Relaxed point defects in Y2Si3O3N4 (P-421m)

Each is one defect in a periodic cell, named by the atoms that it adds and removes. Nearby atoms may have rearranged, and its site needn't be the most stable one. Unless it was free, the lattice is the bulk crystal's, which may come from another functional.

Si in place of one O atom (N32O23Si25Y16, charge +4), loosely relaxed in r2SCAN:
96
Lattice="-7.592 -7.592 0 7.592 -7.592 0 0 -7.592 9.8049" pbc="T T T"
Si -2.751 -6.402 0.238
Si 4.84 -6.325 0.19
Si 3.851 -11.201 0.254
Si -4.995 -8.586 0.294
Si 2.758 -8.591 0.39
N -1.176 -14.173 0.73
O 3.838 -7.456 0.875
O -3.904 -7.45 0.869
N -1.332 -7.017 0.939
N -3.344 -12.564 1.043
N -4.417 -10.001 1.007
N 1.258 -8.162 1.045
N -6.427 -8.038 1.103
N -3.183 -4.986 1.087
O -1.05 -10.316 1.337
O 0.933 -4.819 1.335
O 0.946 -12.25 1.442
O -0.761 -2.667 1.448
N 3.349 -9.879 1.524
Y -0.935 -15.751 2.305
Y -1.385 -12.349 2.297
Y 2.436 -6.178 2.306
Y 0.996 -10.024 2.438
Y -1.248 -5.196 2.366
Y 2.491 -13.856 2.503
Y -6.117 -10.257 2.51
Y -2.59 -8.784 2.454
Si 3.849 -9.393 3.159
O 4.682 -7.552 3.462
O -2.772 -6.587 3.512
O -4.769 -8.554 3.569
N -5.179 -11.913 3.834
N -2.601 -10.752 3.785
N 0.407 -13.998 3.868
N 4.903 -10.516 3.943
N -0.651 -8.877 3.861
N 0.784 -6.462 3.896
N 2.442 -12.001 3.96
O -0.111 -11.403 4.019
N -0.127 -16.707 4.097
O -0.286 -4.103 4.115
Si 0.965 -12.538 4.614
Si -1.214 -10.276 4.643
Si 6.492 -10.353 4.68
Si 1.071 -4.979 4.657
Si -3.822 -11.42 4.798
Si 0.012 -7.648 4.881
Si 3.685 -11.453 5.028
Si 0.122 -15.276 5.068
Si -2.716 -14.421 5.055
Si 4.963 -14.114 5.149
Si 2.774 -16.302 5.21
Si 2.631 -8.889 5.251
N -3.105 -12.844 5.518
O -3.913 -15.292 5.818
O 3.938 -15.259 5.802
N -1.332 -14.891 5.904
N 4.418 -12.695 5.872
N -4.382 -10.197 5.908
N 1.187 -8.379 5.881
N -1.178 -6.938 5.886
N 1.449 -15.626 6.057
N 3.178 -10.235 6.103
O 0.859 -12.477 6.245
O -1.113 -18.058 6.299
O -6.509 -12.408 6.285
O -1.156 -10.43 6.274
Y -1.269 -12.811 7.182
Y -5.026 -13.871 7.339
Y 6.311 -12.639 7.286
Y 1.369 -17.654 7.44
Y -2.584 -16.561 7.375
Y 2.526 -13.892 7.376
Y 1.199 -10.127 7.42
Y -2.499 -8.855 7.445
O 4.729 -14.087 8.376
O -2.885 -14.014 8.406
O -4.888 -16.122 8.466
O 2.828 -16.2 8.564
N -2.579 -18.386 8.802
N -0.572 -16.467 8.755
N 0.569 -13.921 8.753
N -6.7 -13.79 8.788
N 2.411 -11.869 8.789
N -0.454 -8.794 8.788
O -0.078 -19.017 8.917
O -0.194 -11.438 8.912
N 2.506 -19.123 9.053
N -2.595 -10.412 9.112
Si -1.141 -17.862 9.489
Si 1.005 -12.473 9.487
Si 1.143 -19.923 9.612
Si -7.482 -15.003 9.635
Si -1.039 -10.164 9.63
Si -0.022 -15.186 9.759
Si 3.699 -11.294 9.787

Si in place of one O atom (N32O23Si25Y16, charge -2), loosely relaxed in r2SCAN:
96
Lattice="-7.592 -7.592 0 7.592 -7.592 0 0 -7.592 9.8049" pbc="T T T"
Si 2.708 -8.684 0.185
Si 4.925 -6.465 0.23
Si -4.903 -8.701 0.294
Si -2.702 -6.501 0.291
O 3.811 -7.566 0.743
N 3.174 -10.146 0.84
N 1.24 -8.235 0.834
O -3.805 -7.605 0.931
N -1.259 -14.569 1.01
N -3.171 -12.646 1.009
N -4.393 -10.137 1.014
N -6.338 -8.188 1.015
N -1.28 -7.037 1.019
N -3.237 -5.079 1.018
O 1.016 -12.462 1.343
O -1.07 -10.375 1.343
O 0.924 -4.775 1.339
O -0.974 -2.876 1.338
Y 1.199 -10.197 2.213
Y -6.3 -10.096 2.445
Y 5.276 -8.823 2.366
Y 2.572 -6.108 2.366
Y 2.526 -13.876 2.504
Y -1.29 -12.681 2.473
Y -2.484 -8.864 2.505
Y -1.285 -5.085 2.479
Si 2.841 -8.542 3.313
O -4.798 -8.595 3.543
O -2.808 -6.606 3.548
O -2.659 -14.049 3.592
N -0.551 -16.457 3.901
N 0.564 -13.902 3.898
N 2.559 -12.048 3.945
N -5.066 -11.939 3.901
N 5.128 -10.918 3.924
N -2.511 -10.827 3.899
N -0.658 -8.831 3.947
N 0.472 -6.261 3.924
O 0.019 -11.372 4.004
O 0.065 -3.733 3.991
Si 1.104 -12.485 4.645
Si -1.094 -10.287 4.645
Si 6.504 -10.292 4.637
Si 1.099 -4.885 4.637
Si -0.007 -15.174 4.918
Si -3.784 -11.397 4.919
Si 3.8 -11.367 4.943
Si 0.024 -7.588 4.944
Si 2.696 -16.286 5.177
Si -2.715 -14.105 5.222
Si 4.904 -14.077 5.183
Si 2.689 -8.7 5.348
O 3.796 -15.186 5.793
N 1.278 -15.757 5.923
N -1.276 -14.628 5.95
N -4.369 -10.112 5.922
O -3.776 -15.164 6.027
N -3.237 -12.665 5.95
N 4.37 -12.674 5.953
N -1.284 -7.018 5.952
N 3.241 -10.161 6.09
N 1.229 -8.144 6.093
O -0.962 -17.981 6.272
O -6.59 -12.352 6.273
O 0.98 -12.387 6.278
O -0.993 -10.411 6.278
Y 1.298 -17.686 7.34
Y -1.299 -12.689 7.344
Y 6.31 -12.672 7.314
Y -2.518 -16.497 7.371
Y -5.109 -13.912 7.372
Y 2.52 -13.887 7.351
Y 1.289 -10.102 7.366
Y -2.495 -8.87 7.352
O 2.844 -16.143 8.342
O 4.849 -14.136 8.404
O -4.8 -16.189 8.478
O -2.798 -14.19 8.47
N -0.653 -16.464 8.75
N 0.507 -13.894 8.744
N -2.501 -10.887 8.741
N -2.534 -18.439 8.77
N -7.051 -13.924 8.772
N -5.074 -12.038 8.752
N 2.524 -12.039 8.827
N -0.647 -8.868 8.826
O 0.018 -18.964 8.934
O 0.026 -11.366 8.871
Si 1.098 -20.116 9.514
Si -1.134 -17.884 9.515
Si 1.065 -12.507 9.52
Si -1.116 -10.327 9.52
Si -0.043 -15.192 9.744
Si -3.798 -11.433 9.744
Si 7.58 -15.187 9.803
Si 3.797 -11.401 9.802

Si in place of one O atom (N32O23Si25Y16, charge -4), loosely relaxed in r2SCAN:
96
Lattice="-7.592 -7.592 0 7.592 -7.592 0 0 -7.592 9.8049" pbc="T T T"
Si 3.792 -11.373 0.015
Si 0.02 -7.606 0.019
Si 4.943 -6.448 0.201
Si -4.877 -8.675 0.301
Si 2.717 -8.676 0.281
Si -2.655 -6.456 0.316
O 3.833 -7.532 0.749
N -3.156 -12.616 0.94
O -3.771 -7.571 0.925
N -1.236 -14.564 0.952
N -4.353 -10.106 1.028
N 3.257 -10.089 1.011
N -6.306 -8.151 1.031
N 1.292 -8.175 1.009
N -1.244 -7.01 1.055
N -3.212 -5.046 1.053
O 0.937 -4.742 1.336
O -0.94 -2.879 1.331
O 1.046 -12.406 1.356
O -1.03 -10.345 1.352
Y 5.313 -8.79 2.3
Y 2.636 -6.053 2.322
Y -1.216 -12.602 2.357
Y -6.286 -10.083 2.45
Y 2.533 -13.859 2.497
Y -2.468 -8.856 2.499
Y -1.266 -5.069 2.504
Y 1.395 -10.009 2.58
O -2.501 -13.831 3.458
O -4.794 -8.588 3.554
O -2.818 -6.615 3.562
N -0.485 -16.471 3.836
N -5.084 -11.862 3.847
Si 3.258 -8.137 3.763
N 0.686 -13.92 3.898
N 2.569 -11.981 3.937
N 5.143 -10.936 3.92
N -2.534 -10.692 3.909
N -0.589 -8.817 3.936
N 0.462 -6.244 3.924
O -0.075 -11.462 3.999
O 0.06 -3.735 3.968
Si 1.115 -12.461 4.648
Si 6.516 -10.272 4.609
Si 1.115 -4.867 4.614
Si -1.069 -10.269 4.65
Si -0.005 -15.168 4.876
Si -3.781 -11.384 4.887
Si 3.838 -11.381 4.978
Si 0.009 -7.549 4.977
Si -2.907 -14.283 5.071
Si 2.679 -16.296 5.185
Si 4.883 -14.097 5.195
Si 2.116 -9.269 5.185
O 3.78 -15.199 5.816
N -1.329 -14.658 5.82
N -3.281 -12.708 5.835
N 1.26 -15.766 5.928
N -4.383 -10.12 5.935
N 4.37 -12.698 5.961
N -1.31 -7.015 5.959
N 3.308 -10.201 6.12
N 1.184 -8.08 6.124
O -0.942 -17.979 6.244
O -6.596 -12.329 6.249
O -3.727 -15.104 6.325
O 0.965 -12.46 6.281
O -1.065 -10.422 6.284
Y -1.39 -12.771 7.187
Y -2.543 -16.496 7.297
Y -5.113 -13.934 7.305
Y 6.318 -12.659 7.306
Y 1.292 -17.685 7.357
Y 2.489 -13.897 7.364
Y 1.256 -10.134 7.407
Y -2.507 -8.899 7.366
O 2.801 -16.186 8.429
O 4.84 -14.15 8.38
O -4.806 -16.192 8.5
O -2.699 -14.094 8.513
N -2.514 -18.398 8.769
N -0.552 -16.457 8.791
N 0.628 -13.951 8.803
N -7.015 -13.901 8.782
N 2.498 -11.963 8.816
N -5.072 -11.933 8.797
O -0.075 -11.473 8.849
N -2.551 -10.782 8.789
N -0.575 -8.897 8.823
O -0.012 -18.99 8.923
Si 1.118 -20.081 9.529
Si -1.106 -17.859 9.524
Si 1.064 -12.5 9.519
Si -1.106 -10.338 9.514
Si -3.79 -18.945 9.772
Si -7.559 -15.183 9.781

Si in place of one O atom (N32O23Si25Y16, charge +3, atomic moments summing to 0.6 μB), loosely relaxed in r2SCAN:
96
Lattice="-7.592 -7.592 0 7.592 -7.592 0 0 -7.592 9.8049" pbc="T T T"
Si 0.031 -7.592 0.006
Si 3.83 -11.365 0.117
Si 4.846 -6.369 0.181
Si -5.006 -8.62 0.29
Si -2.721 -6.495 0.273
Si 2.79 -8.659 0.415
N -1.178 -14.172 0.773
O 3.999 -7.626 0.938
O -3.893 -7.52 0.902
N -4.464 -10.05 1.007
N -1.302 -7.073 0.996
N 4.203 -5.023 0.976
N -6.435 -8.073 1.085
N 1.336 -8.128 1.09
N -3.171 -5.062 1.062
N 3.235 -10.119 1.329
O 0.98 -12.286 1.401
O -1.072 -10.343 1.354
O 1 -4.783 1.36
O -0.88 -2.705 1.441
Y 6.168 -8.2 2.294
Y -1.439 -12.432 2.376
Y 0.968 -10.057 2.407
Y 2.559 -6.155 2.388
Y -1.25 -5.202 2.409
Y 2.455 -13.875 2.506
Y -6.215 -10.202 2.512
Y -2.622 -8.833 2.476
Si 3.886 -9.795 2.959
O -2.672 -14.109 3.472
O -2.803 -6.601 3.537
O -4.825 -8.564 3.577
N -0.68 -8.869 3.833
N 0.518 -13.936 3.911
N -5.13 -11.911 3.881
N -2.606 -10.771 3.876
N 4.952 -10.839 3.884
N 0.733 -6.409 3.868
N -0.352 -16.572 4.049
N 2.463 -11.921 3.965
O -0.107 -11.386 4.028
O -0.157 -3.975 4.039
Si 1 -12.479 4.648
Si 6.47 -10.35 4.646
Si 1.088 -4.952 4.649
Si -1.199 -10.258 4.662
Si 0.025 -7.646 4.833
Si -3.845 -11.376 4.917
Si 0.058 -15.188 5.043
Si -2.683 -14.094 5.124
Si 3.737 -11.489 5.061
Si 2.748 -8.868 5.126
Si 2.707 -16.275 5.218
Si 4.943 -14.137 5.171
O -3.864 -15.186 5.613
N 1.252 -8.44 5.732
O 3.9 -15.267 5.813
N -1.317 -14.67 5.946
N -3.217 -12.677 5.884
N -1.175 -6.959 5.868
N 1.365 -15.637 6.047
N 4.368 -12.753 5.956
N -4.441 -10.135 5.951
N 3.334 -10.157 6.057
O -1.113 -18.055 6.266
O -6.562 -12.402 6.277
O 0.91 -12.377 6.278
O -1.106 -10.372 6.291
Y -1.3 -12.687 7.33
Y 6.344 -12.68 7.301
Y 1.332 -17.665 7.435
Y -2.534 -16.476 7.36
Y 2.511 -13.881 7.369
Y -4.988 -13.798 7.374
Y 1.268 -10.099 7.361
Y -2.545 -8.899 7.45
O 4.712 -14.157 8.38
O -2.839 -14.146 8.441
O -4.897 -16.118 8.457
O 2.849 -16.278 8.594
N -6.828 -13.844 8.723
N 2.452 -11.869 8.734
N -2.573 -18.321 8.805
N -0.5 -16.468 8.787
N 0.602 -13.902 8.814
N -0.583 -8.795 8.834
N 2.525 -19.383 8.897
O -0.065 -19.009 8.924
O -0.075 -11.38 8.932
N -2.554 -10.665 8.959
Si -1.13 -17.85 9.507
Si 1.076 -12.452 9.519
Si 1.11 -20.009 9.569
Si -1.075 -10.222 9.614
Si -7.526 -15.04 9.679
Si 3.708 -11.296 9.76

Si in place of one O atom (N32O23Si25Y16, charge +1, atomic moments summing to 0.6 μB), loosely relaxed in r2SCAN:
96
Lattice="-7.592 -7.592 0 7.592 -7.592 0 0 -7.592 9.8049" pbc="T T T"
Si 0.043 -7.602 0.011
Si 3.829 -11.355 0.075
Si 4.837 -6.354 0.176
Si -5.009 -8.632 0.316
Si -2.729 -6.521 0.254
Si 2.789 -8.673 0.389
N -1.173 -14.124 0.72
O 3.957 -7.584 0.879
O -3.886 -7.541 0.924
N -4.473 -10.061 1.029
N -1.307 -7.086 0.992
N -3.175 -5.074 1.012
N 4.21 -5.009 0.992
N -6.447 -8.068 1.08
N 1.353 -8.112 1.086
N 3.268 -10.126 1.244
O 1.021 -12.332 1.39
O -1.053 -10.302 1.373
O 1.015 -4.82 1.366
O -0.794 -2.725 1.427
Y -1.257 -15.686 2.344
Y -1.412 -12.377 2.342
Y 2.575 -6.24 2.415
Y -1.277 -5.189 2.396
Y 2.445 -13.87 2.497
Y -6.211 -10.242 2.521
Y -2.56 -8.809 2.511
Y 1.213 -10.016 2.608
Si 4.168 -9.629 2.803
O -2.633 -14.033 3.463
O -2.803 -6.582 3.541
O -4.817 -8.567 3.582
N 0.447 -13.992 3.891
N -5.13 -11.909 3.886
N 4.927 -10.9 3.865
N -2.595 -10.761 3.892
N 0.738 -6.417 3.9
N 2.416 -12.036 3.961
O -0.116 -11.407 4.043
N -0.669 -8.839 3.957
O -0.171 -4.003 4.025
N -0.305 -16.64 4.094
Si 0.957 -12.545 4.645
Si 6.424 -10.392 4.625
Si 1.083 -4.947 4.648
Si -1.184 -10.266 4.688
Si -3.837 -11.387 4.92
Si 0.029 -7.598 4.949
Si 3.672 -11.467 4.998
Si 2.54 -8.846 5.026
Si 0.044 -15.232 5.068
Si -2.702 -14.123 5.108
Si 2.712 -16.275 5.22
Si 4.909 -14.088 5.18
O -3.875 -15.233 5.537
O 3.902 -15.262 5.811
N -1.342 -14.713 5.948
N -3.226 -12.7 5.881
N -1.215 -6.87 5.897
N 4.298 -12.718 5.959
N -4.423 -10.134 5.951
N 3.193 -10.147 5.985
N 1.255 -8.175 6.013
N 1.374 -15.635 6.054
O -1.186 -18.082 6.254
O -6.577 -12.362 6.272
O 0.861 -12.447 6.276
O -1.088 -10.395 6.316
Y -2.602 -16.508 7.314
Y -5.074 -13.924 7.276
Y -1.316 -12.711 7.344
Y 6.287 -12.637 7.319
Y 1.347 -17.692 7.442
Y 2.505 -13.876 7.357
Y 1.269 -10.076 7.361
Y -2.543 -8.893 7.453
O -2.855 -14.205 8.428
O 4.694 -14.126 8.37
O -4.879 -16.163 8.488
O 2.85 -16.276 8.56
N -6.799 -13.847 8.716
N 2.464 -11.881 8.743
N -2.569 -18.308 8.827
N -0.484 -16.471 8.777
N 0.583 -13.899 8.813
N -0.6 -8.784 8.836
N 2.522 -19.359 8.852
O -0.073 -19.019 8.941
O -0.048 -11.374 8.925
N -2.516 -10.698 8.924
Si -1.114 -17.833 9.53
Si 1.084 -12.461 9.525
Si 1.136 -20.008 9.557
Si -1.057 -10.223 9.616
Si -7.53 -15.024 9.656
Si 3.709 -11.296 9.778

Si in place of one O atom (N32O23Si25Y16, charge -1, atomic moments summing to 0.6 μB), loosely relaxed in r2SCAN:
96
Lattice="-7.592 -7.592 0 7.592 -7.592 0 0 -7.592 9.8049" pbc="T T T"
Si 2.706 -8.687 0.199
Si 4.922 -6.468 0.226
Si -4.902 -8.7 0.293
Si -2.703 -6.503 0.283
O 3.81 -7.567 0.765
N 3.172 -10.147 0.869
N 1.238 -8.24 0.862
O -3.801 -7.603 0.927
N -1.264 -14.58 1.01
N -3.182 -12.65 1.009
N -4.391 -10.135 1.014
N -6.335 -8.186 1.015
N -1.275 -7.023 1.017
N -3.224 -5.076 1.018
O 1.005 -12.478 1.339
O -1.085 -10.387 1.339
O 0.949 -4.787 1.351
O -0.986 -2.852 1.35
Y 1.139 -10.258 2.148
Y 5.281 -8.787 2.376
Y 2.611 -6.097 2.376
Y -1.295 -5.095 2.441
Y 2.523 -13.888 2.504
Y -1.3 -12.692 2.481
Y -6.305 -10.101 2.454
Y -2.495 -8.868 2.506
Si 2.75 -8.626 3.307
O -4.784 -8.582 3.543
O -2.788 -6.585 3.539
O -2.701 -14.092 3.584
N -0.505 -16.472 3.89
N 0.556 -13.898 3.892
N 2.561 -12.05 3.946
N -5.083 -11.891 3.891
N -2.507 -10.836 3.892
N 5.061 -10.774 3.923
N -0.662 -8.828 3.95
N 0.617 -6.328 3.923
O 0.018 -11.373 3.995
O -0.019 -3.817 3.995
Si 1.102 -12.483 4.643
Si -1.092 -10.289 4.644
Si 6.496 -10.282 4.636
Si 1.108 -4.893 4.636
Si 0.009 -15.175 4.915
Si -3.785 -11.381 4.916
Si 3.794 -11.361 4.949
Si 0.03 -7.595 4.95
Si 2.711 -16.272 5.178
Si -2.709 -14.099 5.222
Si 4.918 -14.063 5.175
Si 2.678 -8.71 5.389
O 3.814 -15.17 5.789
N 1.294 -15.742 5.926
N -1.274 -14.632 5.936
N -3.243 -12.664 5.937
N 4.405 -12.651 5.933
N -4.352 -10.096 5.926
N -1.261 -6.981 5.933
O -3.778 -15.168 5.992
N 3.232 -10.165 6.097
N 1.225 -8.153 6.1
O -0.958 -17.972 6.269
O 0.977 -12.385 6.278
O -6.582 -12.348 6.27
O -0.992 -10.414 6.278
Y 1.304 -17.679 7.332
Y -1.297 -12.687 7.345
Y 6.319 -12.663 7.317
Y -2.514 -16.491 7.377
Y -5.103 -13.906 7.377
Y 2.518 -13.886 7.352
Y 1.274 -10.116 7.387
Y -2.494 -8.873 7.354
O 2.841 -16.146 8.359
O 4.844 -14.141 8.403
O -4.796 -16.185 8.475
O -2.798 -14.19 8.462
N 0.523 -13.902 8.75
N -2.508 -10.873 8.747
N -2.534 -18.446 8.763
N -0.655 -16.46 8.761
N -7.057 -13.924 8.764
N -5.07 -12.04 8.763
N 2.521 -12.029 8.821
N -0.637 -8.872 8.82
O 0.03 -18.953 8.94
O 0.013 -11.38 8.896
Si 1.096 -20.122 9.509
Si -1.14 -17.886 9.509
Si 1.073 -12.512 9.527
Si -1.12 -10.32 9.527
Si -0.038 -15.191 9.753
Si -3.797 -11.429 9.754
Si 3.794 -11.397 9.798
Si -0.007 -7.598 9.799

Si in place of one N atom (N31O24Si25Y16, charge +1), loosely relaxed in r2SCAN:
96
Lattice="-7.592 -7.592 0 7.592 -7.592 0 0 -7.592 9.8049" pbc="T T T"
Si 0.009 -7.609 0.027
Si -4.778 -8.774 0.189
Si 2.671 -8.726 0.269
Si 4.937 -6.583 0.303
Si -2.677 -6.487 0.261
N -6.317 -8.511 0.764
O -3.808 -7.575 0.871
O 3.79 -7.636 0.906
N 4.337 -5.152 0.937
N -4.155 -10.124 1.008
N 3.217 -10.146 1.009
N 1.258 -8.234 1.045
N -1.263 -7.002 1.03
N -3.198 -5.068 1.016
N -1.206 -14.794 1.065
O 1.135 -12.337 1.356
O -1.026 -10.404 1.367
O 1.027 -4.763 1.385
O -1.078 -2.802 1.36
Y 2.646 -13.822 2.432
Y 1.25 -10.195 2.445
Y -6.143 -10.143 2.371
Y 4.893 -9.018 2.415
Y -1.259 -5.049 2.426
Y -1.728 -12.406 2.535
Y -2.454 -8.825 2.48
Y 2.433 -6.367 2.49
Si -0.148 -14.64 2.662
O -3.018 -14.157 3.543
O 2.754 -8.652 3.538
O -4.771 -8.584 3.532
O -2.751 -6.589 3.536
N -0.541 -16.191 3.803
N -5.072 -11.958 3.881
N 5.078 -10.735 3.919
N -0.454 -8.947 3.898
N 0.5 -6.259 3.901
N 2.493 -12.129 3.993
N -2.538 -10.723 3.961
O 0.05 -3.639 3.964
O -0.058 -11.582 4.066
Si 6.535 -10.115 4.565
Si 1.068 -4.833 4.625
Si -1.046 -10.33 4.673
Si 1.049 -12.676 4.78
Si -3.838 -11.359 4.939
Si 3.802 -11.413 4.942
Si 0.017 -7.604 4.915
Si 0.055 -14.928 5.081
Si 2.683 -16.249 5.166
Si -2.748 -14.074 5.164
Si 4.927 -14.091 5.177
Si 2.683 -8.715 5.181
O -3.773 -15.233 5.796
O 3.769 -15.139 5.793
N -3.259 -12.65 5.923
N 4.486 -12.647 5.927
N 3.164 -10.152 5.909
N -4.427 -10.086 5.925
N 1.304 -8.112 5.942
N -1.286 -7.106 5.926
N 1.279 -15.725 5.96
N -1.332 -14.554 5.984
O -0.923 -17.776 6.185
O -6.644 -12.343 6.259
O -0.985 -10.417 6.297
O 0.99 -12.337 6.405
Y 1.274 -17.678 7.331
Y -5.067 -13.911 7.349
Y -2.53 -8.9 7.338
Y -2.466 -16.461 7.356
Y 2.516 -13.894 7.417
Y 6.344 -12.73 7.364
Y -1.347 -12.621 7.365
Y 1.295 -10.124 7.362
O -4.64 -16.205 8.373
O 2.788 -16.19 8.448
O -2.779 -14.162 8.439
O 4.895 -14.263 8.48
N -2.456 -18.498 8.72
N -0.65 -8.908 8.699
N -0.604 -16.458 8.816
N -7.006 -13.935 8.818
N -5.052 -12.006 8.753
N 2.506 -11.902 8.783
N -2.542 -10.833 8.761
O 0.044 -18.982 8.919
N 0.656 -13.937 8.85
O -0.029 -11.419 8.947
Si 1.136 -20.094 9.543
Si -1.091 -17.908 9.527
Si -1.134 -10.303 9.526
Si 1.113 -12.478 9.553
Si 3.849 -11.423 9.74
Si 0.045 -7.716 9.684
Si -3.801 -11.414 9.776

Si in place of one N atom (N31O24Si25Y16, charge +3), relaxed in r2SCAN:
96
Lattice="-7.592 -7.592 0 7.592 -7.592 0 0 -7.592 9.8049" pbc="T T T"
Si -0.004 -7.597 0.016
Si -4.924 -8.676 0.342
Si 2.649 -8.691 0.267
Si -2.714 -6.496 0.274
Si 4.907 -6.543 0.313
N -3.122 -12.649 0.945
O 3.744 -7.568 0.912
O -3.862 -7.548 0.946
N -4.346 -10.111 1.01
N 3.211 -10.11 1.013
N -1.296 -7.019 1.024
N -3.23 -5.062 1.037
N -6.46 -8.215 1.079
N 1.242 -8.201 1.057
N 6.345 -7.227 1.069
O 1.034 -12.324 1.383
O -1.034 -10.366 1.366
O 1.041 -4.815 1.4
O -1.051 -2.807 1.381
Si 0.02 -15.101 2.369
Y -1.464 -12.473 2.436
Y 4.836 -9.059 2.395
Y -1.236 -5.091 2.421
Y 2.705 -13.65 2.486
Y -6.07 -10.322 2.48
Y 1.232 -10.111 2.467
Y -2.459 -8.827 2.507
Y 2.445 -6.373 2.532
O -2.84 -14.13 3.502
O -4.779 -8.562 3.524
O -2.748 -6.552 3.548
O 2.772 -8.62 3.56
N -0.408 -16.227 3.708
N -5.091 -11.972 3.915
N -2.519 -10.816 3.887
N 5.073 -10.664 3.94
N -0.478 -8.964 3.92
N 0.513 -6.293 3.917
N 2.521 -11.998 4.023
O 0.017 -3.704 3.99
O -0.048 -11.617 4.084
Si 6.555 -10.124 4.546
Si -1.07 -10.37 4.664
Si 1.055 -4.874 4.667
Si 1.124 -12.605 4.833
Si -3.804 -11.379 4.931
Si 0.021 -7.627 4.939
Si 0.179 -14.898 5.005
Si 3.842 -11.35 4.997
Si -2.703 -14.035 5.135
Si 2.728 -16.247 5.163
Si 4.948 -14.069 5.193
Si 2.722 -8.691 5.21
O -3.721 -15.198 5.781
O 3.786 -15.116 5.794
N -1.227 -14.46 5.834
N 1.311 -15.739 5.931
N -3.267 -12.659 5.94
N 4.521 -12.617 5.933
N -4.355 -10.076 5.91
N -1.273 -7.103 5.946
N 3.236 -10.094 5.991
N 1.323 -8.12 5.952
O -0.903 -17.695 6.159
O -6.656 -12.342 6.29
O -1.017 -10.439 6.29
O 1.028 -12.282 6.438
Y 1.273 -17.651 7.326
Y -2.52 -8.913 7.332
Y -2.462 -16.453 7.355
Y -5.065 -13.886 7.36
Y 2.523 -13.903 7.428
Y 6.341 -12.728 7.375
Y -1.315 -12.629 7.365
Y 1.301 -10.107 7.372
O 2.783 -16.173 8.448
O -2.813 -14.198 8.449
O -4.922 -16.12 8.533
O 4.896 -14.264 8.497
N -2.512 -18.362 8.746
N -0.564 -8.94 8.718
N -0.562 -16.446 8.786
N -7.053 -13.888 8.81
N 0.619 -13.931 8.828
N -5.073 -11.986 8.791
N 2.538 -11.973 8.811
N -2.528 -10.825 8.788
O -0.005 -18.972 8.918
O 0 -11.418 8.97
Si -1.101 -17.858 9.524
Si -1.11 -10.322 9.549
Si 1.099 -20.056 9.553
Si 1.123 -12.504 9.557
Si -0.017 -7.655 9.624
Si -3.763 -18.966 9.753
Si -3.806 -11.391 9.787

Si in place of one N atom (N31O24Si25Y16, charge +5), loosely relaxed in r2SCAN:
96
Lattice="-7.592 -7.592 0 7.592 -7.592 0 0 -7.592 9.8049" pbc="T T T"
Si -2.697 -6.499 0.248
Si 2.679 -8.671 0.253
Si -4.925 -8.66 0.37
Si 4.937 -6.53 0.369
N -3.149 -12.636 0.946
O -3.811 -7.576 0.937
O 3.78 -7.575 0.931
N -4.405 -10.133 0.971
N 3.213 -10.1 1.002
N 1.254 -8.182 1.002
N -1.279 -7.024 0.992
N -3.218 -5.068 1.002
N -1.19 -14.737 1.189
N -6.408 -8.091 1.195
O -1.047 -10.344 1.348
O 1.064 -12.323 1.396
O 1.056 -4.84 1.375
O -1.017 -2.826 1.408
Y 2.764 -13.668 2.431
Y 1.201 -10.052 2.395
Y 4.807 -9.071 2.375
Y -1.207 -5.138 2.39
Si 0.048 -15.071 2.486
Y -1.539 -12.402 2.465
Y -6.056 -10.353 2.476
Y -2.437 -8.795 2.509
Y 2.445 -6.365 2.532
O -2.846 -14.118 3.505
O -4.769 -8.572 3.515
O 2.756 -8.633 3.544
O -2.717 -6.551 3.55
N -0.463 -16.28 3.673
N -5.095 -11.958 3.93
N -2.519 -10.788 3.914
N 5.02 -10.732 3.899
N -0.493 -8.92 3.907
N 0.534 -6.294 3.934
N 2.574 -12.057 3.999
O -0.03 -11.509 4.021
O -0.005 -3.737 4.004
Si 6.49 -10.193 4.398
Si 1.131 -12.439 4.703
Si -1.08 -10.303 4.677
Si 1.06 -4.877 4.687
Si -3.806 -11.369 4.946
Si 0.026 -7.616 4.948
Si 3.852 -11.382 5.025
Si 2.741 -16.233 5.148
Si -2.729 -14.042 5.137
Si 4.97 -14.069 5.197
Si 2.698 -8.704 5.193
Si -0.206 -15.645 5.369
O -3.749 -15.211 5.771
O 3.802 -15.115 5.788
N -1.254 -14.468 5.841
O -0.867 -17.227 5.94
N 1.345 -15.658 5.917
N -3.263 -12.657 5.944
N -4.364 -10.066 5.918
N 4.566 -12.615 5.956
N 3.194 -10.122 5.972
N 1.314 -8.132 5.963
N -1.262 -7.112 5.969
O 0.959 -12.482 6.287
O -6.689 -12.295 6.307
O -0.962 -10.426 6.297
Y 1.423 -17.713 7.408
Y -5.079 -13.878 7.357
Y 2.476 -13.926 7.376
Y -1.31 -12.646 7.357
Y 1.276 -10.066 7.399
Y -2.481 -8.885 7.369
Y -2.612 -16.425 7.455
Y 6.357 -12.842 7.453
O 2.833 -16.156 8.436
O -2.839 -14.212 8.429
O -4.932 -16.108 8.552
O 4.993 -14.311 8.564
N -2.522 -18.368 8.729
N -0.581 -16.45 8.735
N -7.013 -13.885 8.844
N 0.589 -13.926 8.776
N 2.528 -11.991 8.752
N -5.073 -11.937 8.774
N -2.505 -10.797 8.796
N -0.515 -8.914 8.815
O -0.005 -18.978 8.921
O 0.008 -11.415 8.949
Si -1.106 -17.855 9.498
Si 1.123 -12.518 9.527
Si 1.116 -20.038 9.571
Si -1.086 -10.323 9.576
Si 3.803 -11.387 9.715
Si 0.012 -7.611 9.714
Si -0.006 -15.192 9.768
Si -3.787 -11.376 9.777
